Relaxed structures: P4/nmm LiOH(001) on Fd-3m C(110)

3 cells of LiOH(001) on 4 of C(110), with [110] along [1-10]; the film is strained by +1.6% and −4.3% in the plane and +1.6% along its normal. The learned potential PET-MAD placed the film on the substrate, for up to three pairs of terminations. DFT then relaxed up to 6 Å on each side of the interface, with the rest of the substrate held and the rest of the film rigid, and the same atoms of each slab alone.

The interface (88 C, 38 H, 30 Li and 30 O atoms), relaxed in r2SCAN+rVV10:
186
Lattice="-5.0329 0 0 -2.5165 -7.1176 0 0 0 50.4" pbc="T T F"
H -5.034 -5.921 7.492
H -2.518 -5.921 7.492
H -6.292 -3.867 7.493
H -3.775 -3.867 7.493
H -5.034 -2.362 7.492
H -2.518 -2.362 7.492
H -3.775 -0.309 7.493
H -1.259 -0.309 7.493
C -5.033 -5.32 8.404
C -2.517 -5.32 8.404
C -6.291 -4.468 8.404
C -3.775 -4.468 8.404
C -5.033 -1.761 8.404
C -2.517 -1.761 8.404
C -3.775 -0.909 8.404
C -1.258 -0.909 8.404
C -6.292 -7.115 9.632
C -3.775 -7.115 9.632
C -5.033 -6.232 9.633
C -2.517 -6.232 9.633
C -3.775 -3.556 9.632
C -1.259 -3.556 9.632
C -5.033 -2.673 9.633
C -2.517 -2.673 9.633
C -5.033 -5.339 10.888
C -2.516 -5.339 10.888
C -6.292 -4.449 10.888
C -3.775 -4.449 10.888
C -5.033 -1.78 10.888
C -2.516 -1.78 10.888
C -3.775 -0.89 10.888
C -1.259 -0.89 10.888
C -5.033 -6.228 12.143
C -2.517 -6.228 12.143
C -3.775 -3.559 12.143
C -1.258 -3.559 12.143
C -5.033 -2.669 12.143
C -2.517 -2.669 12.143
C -3.775 0 12.143
C -1.258 0 12.143
C -5.033 -5.338 13.401
C -2.517 -5.338 13.401
C -6.291 -4.449 13.401
C -3.775 -4.449 13.401
C -5.033 -1.779 13.401
C -2.517 -1.779 13.401
C -3.775 -0.89 13.401
C -1.258 -0.89 13.401
C -5.033 -6.228 14.659
C -2.517 -6.228 14.659
C -3.775 -3.559 14.659
C -1.258 -3.559 14.659
C -5.033 -2.669 14.659
C -2.517 -2.669 14.659
C -3.775 0 14.659
C -1.258 0 14.659
C -5.033 -5.338 15.917
C -2.517 -5.338 15.917
C -6.291 -4.449 15.917
C -3.775 -4.449 15.917
C -5.033 -1.779 15.917
C -2.517 -1.779 15.917
C -3.775 -0.89 15.917
C -1.258 -0.89 15.917
C -5.033 -6.228 17.176
C -2.517 -6.228 17.176
C -3.775 -3.559 17.176
C -1.258 -3.559 17.176
C -5.033 -2.669 17.176
C -2.517 -2.669 17.176
C -3.775 0 17.176
C -1.258 0 17.176
C -5.032 -5.336 18.43
C -2.513 -5.335 18.429
C -6.289 -4.451 18.429
C -3.772 -4.455 18.426
C -5.029 -1.779 18.432
C -2.516 -1.776 18.429
C -3.774 -0.892 18.429
C -1.255 -0.896 18.427
C -6.292 -7.084 19.724
C -3.772 -7.085 19.72
C -5.032 -6.268 19.72
C -2.516 -6.261 19.719
C -3.776 -3.529 19.72
C -1.258 -3.526 19.724
C -5.033 -2.707 19.723
C -2.518 -2.709 19.717
C -5.036 -5.239 20.776
C -2.519 -5.234 20.784
C -6.292 -4.557 20.78
C -3.779 -4.558 20.779
C -5.032 -1.678 20.785
C -2.515 -1.682 20.779
C -3.774 -1.001 20.774
C -1.257 -1 20.773
H -2.535 -6.417 22.896
H -5.051 -3.716 22.985
H -2.532 -1.716 23.05
O -2.535 -6.355 23.853
O -5.051 -3.886 23.928
O -2.534 -1.614 24.002
Li -6.311 -5.136 24.677
Li -3.791 -5.136 24.678
Li -3.795 -0.393 24.77
Li -1.274 -0.393 24.771
Li -3.792 -2.767 24.888
Li -1.276 -2.767 24.89
O -5.052 -6.295 25.58
O -2.535 -4.016 25.646
O -5.051 -1.546 25.703
H -5.05 -6.225 26.537
H -2.533 -4.14 26.599
H -5.047 -1.478 26.661
H -2.529 -6.331 27.155
H -5.044 -3.892 27.155
H -2.528 -1.565 27.155
O -2.53 -6.304 28.114
O -5.046 -3.932 28.114
O -2.53 -1.559 28.114
Li -6.305 -5.118 28.98
Li -3.789 -5.119 28.978
Li -3.789 -2.745 28.98
Li -1.273 -2.746 28.978
Li -3.789 -0.373 28.978
Li -1.272 -0.373 28.98
O -5.047 -6.304 29.843
O -2.53 -3.932 29.843
O -5.047 -1.559 29.843
H -5.047 -6.302 30.807
H -2.53 -3.929 30.807
H -5.047 -1.557 30.807
H -2.529 -6.303 31.304
H -5.045 -3.93 31.304
H -2.529 -1.558 31.304
O -2.53 -6.304 32.268
O -5.046 -3.932 32.268
O -2.53 -1.559 32.268
Li -6.305 -5.118 33.133
Li -3.789 -5.119 33.132
Li -3.789 -2.745 33.133
Li -1.273 -2.746 33.132
Li -3.789 -0.373 33.132
Li -1.272 -0.373 33.133
O -5.047 -6.304 33.997
O -2.53 -3.932 33.997
O -5.047 -1.559 33.997
H -5.047 -6.302 34.961
H -2.53 -3.929 34.961
H -5.047 -1.557 34.961
H -2.529 -6.303 35.458
H -5.045 -3.93 35.458
H -2.529 -1.558 35.458
O -2.53 -6.304 36.422
O -5.046 -3.932 36.422
O -2.53 -1.559 36.422
Li -6.305 -5.118 37.287
Li -3.789 -5.119 37.285
Li -3.789 -2.745 37.287
Li -1.273 -2.746 37.285
Li -3.789 -0.373 37.285
Li -1.272 -0.373 37.287
O -5.047 -6.304 38.151
O -2.53 -3.932 38.151
O -5.047 -1.559 38.151
H -5.053 -6.306 39.11
H -2.537 -3.933 39.11
H -5.053 -1.561 39.11
H -2.534 -6.307 39.609
H -5.051 -3.934 39.609
H -2.534 -1.561 39.609
O -2.523 -6.301 40.569
O -5.04 -3.929 40.569
O -2.523 -1.556 40.569
Li -6.3 -5.115 41.434
Li -3.785 -5.116 41.433
Li -3.783 -2.742 41.434
Li -1.269 -2.743 41.433
Li -3.785 -0.371 41.433
Li -1.267 -0.369 41.434
O -5.041 -6.302 42.294
O -2.525 -3.929 42.294
O -5.041 -1.557 42.294
H -5.043 -6.308 43.249
H -2.527 -3.935 43.249
H -5.043 -1.563 43.249

The strained slab of P4/nmm LiOH(001) alone (30 H, 30 Li and 30 O atoms), relaxed in r2SCAN+rVV10:
90
Lattice="-5.0329 0 0 -2.5165 -7.1176 0 0 0 33.6" pbc="T T F"
H -2.528 -6.302 6.683
H -5.045 -3.929 6.683
H -2.528 -1.557 6.683
O -2.527 -6.299 7.638
O -5.043 -3.926 7.638
O -2.527 -1.554 7.638
Li -6.302 -5.112 8.5
Li -3.785 -5.112 8.498
Li -3.786 -2.739 8.5
Li -1.269 -2.739 8.498
Li -3.785 -0.367 8.498
Li -1.269 -0.367 8.5
O -5.042 -6.298 9.362
O -2.526 -3.926 9.362
O -5.042 -1.553 9.362
H -5.051 -6.302 10.322
H -2.534 -3.929 10.322
H -5.051 -1.556 10.322
H -2.531 -6.295 10.823
H -5.047 -3.922 10.823
H -2.531 -1.55 10.823
O -2.526 -6.295 11.783
O -5.043 -3.923 11.783
O -2.526 -1.55 11.783
Li -6.302 -5.109 12.648
Li -3.786 -5.11 12.646
Li -3.786 -2.736 12.648
Li -1.27 -2.737 12.646
Li -3.786 -0.364 12.646
Li -1.269 -0.364 12.648
O -5.044 -6.295 13.511
O -2.527 -3.923 13.511
O -5.044 -1.55 13.511
H -5.044 -6.293 14.475
H -2.527 -3.92 14.475
H -5.044 -1.548 14.475
H -2.526 -6.294 14.973
H -5.042 -3.921 14.973
H -2.526 -1.549 14.973
O -2.526 -6.295 15.936
O -5.043 -3.923 15.936
O -2.526 -1.55 15.936
Li -6.302 -5.109 16.802
Li -3.786 -5.11 16.8
Li -3.786 -2.736 16.802
Li -1.27 -2.737 16.8
Li -3.786 -0.364 16.8
Li -1.269 -0.364 16.802
O -5.044 -6.295 17.665
O -2.527 -3.923 17.665
O -5.044 -1.55 17.665
H -5.044 -6.293 18.629
H -2.527 -3.92 18.629
H -5.044 -1.548 18.629
H -2.526 -6.294 19.126
H -5.042 -3.921 19.126
H -2.526 -1.549 19.126
O -2.526 -6.295 20.09
O -5.043 -3.923 20.09
O -2.526 -1.55 20.09
Li -6.302 -5.109 20.955
Li -3.786 -5.11 20.953
Li -3.786 -2.736 20.955
Li -1.27 -2.737 20.953
Li -3.786 -0.364 20.953
Li -1.269 -0.364 20.955
O -5.044 -6.295 21.819
O -2.527 -3.923 21.819
O -5.044 -1.55 21.819
H -5.05 -6.297 22.779
H -2.534 -3.924 22.779
H -5.05 -1.552 22.779
H -2.531 -6.298 23.278
H -5.048 -3.925 23.278
H -2.531 -1.552 23.278
O -2.52 -6.292 24.238
O -5.037 -3.92 24.238
O -2.52 -1.547 24.238
Li -6.297 -5.106 25.102
Li -3.782 -5.107 25.101
Li -3.78 -2.733 25.102
Li -1.266 -2.734 25.101
Li -3.782 -0.362 25.101
Li -1.264 -0.36 25.102
O -5.038 -6.293 25.962
O -2.522 -3.92 25.962
O -5.038 -1.548 25.962
H -5.04 -6.299 26.918
H -2.524 -3.926 26.918
H -5.04 -1.554 26.918
